Relaxed surfaces of BIr36Zn36 (P3m1)

Miller indices refer to the conventional cell with roughly a = 8.3 Å, c = 16.7 Å. A slab's termination, or an adsorbate's site, needn't be the most stable one. Unless it was free, the lattice is the bulk crystal's, which may come from another functional.

A (0001) slab (BIr36Zn36), relaxed in RPBE with the first 36 atoms held:
73
Lattice="8.4742 0 0 -4.2371 7.3388 0 0 0 30.1119" pbc="T T F"
Zn 1.413 0.816 5.907
Zn 4.237 0.823 5.903
Zn 7.061 0.816 5.907
Zn 0 3.264 5.906
Zn 2.831 3.258 5.903
Zn 5.643 3.258 5.903
Zn -1.41 5.707 5.906
Zn 1.41 5.707 5.906
Zn 4.237 5.707 5.907
Ir 0 1.633 8.048
Ir -1.419 4.073 8.047
Ir 1.419 4.073 8.047
Ir -2.823 6.522 8.048
Ir 0 6.531 8.047
Ir 2.823 6.522 8.048
Ir 2.823 1.63 8.055
Ir 5.651 1.63 8.055
Ir 4.237 4.079 8.055
Zn 0 3.277 10.142
Zn -1.399 5.7 10.142
Zn 1.399 5.7 10.142
Zn 1.406 0.812 10.151
Zn 4.237 0.825 10.161
Zn 7.068 0.812 10.151
Zn 2.833 3.257 10.161
Zn 5.641 3.257 10.161
Zn 4.237 5.715 10.151
Ir 2.774 1.602 12.266
Ir 5.7 1.602 12.266
Ir 0 1.682 12.263
Ir -1.455 4.053 12.261
Ir 1.455 4.053 12.261
Ir 4.237 4.135 12.266
Ir -2.78 6.498 12.263
Ir 2.78 6.498 12.263
Ir 0 6.572 12.261
Zn 1.383 0.798 14.375
Zn 7.091 0.798 14.375
Zn 4.237 0.851 14.367
Zn 2.855 3.244 14.367
Zn 5.619 3.244 14.367
Zn 0 3.28 14.37
Zn -1.397 5.699 14.37
Zn 1.397 5.699 14.37
Zn 4.237 5.742 14.375
Ir 2.775 1.602 16.481
Ir 5.699 1.602 16.481
Ir 0 1.659 16.516
Ir -1.454 4.053 16.456
Ir 1.454 4.053 16.456
Ir 4.237 4.134 16.481
Ir -2.8 6.509 16.516
Ir 2.8 6.509 16.516
Ir 0 6.572 16.456
Zn 4.237 0.832 18.58
Zn 0 3.312 18.574
Zn 2.84 3.253 18.58
Zn 5.635 3.253 18.58
Zn -1.369 5.683 18.574
Zn 1.369 5.683 18.574
Zn 1.394 0.805 18.684
Zn 7.08 0.805 18.684
Zn 4.237 5.729 18.684
Ir -1.466 4.046 20.648
Ir 1.466 4.046 20.648
Ir 0 6.585 20.648
Ir 2.874 1.659 20.672
Ir 5.6 1.659 20.672
Ir 4.237 4.02 20.672
Ir 0 1.794 20.766
Ir -2.683 6.442 20.766
Ir 2.683 6.442 20.766
B 0 0 21.673
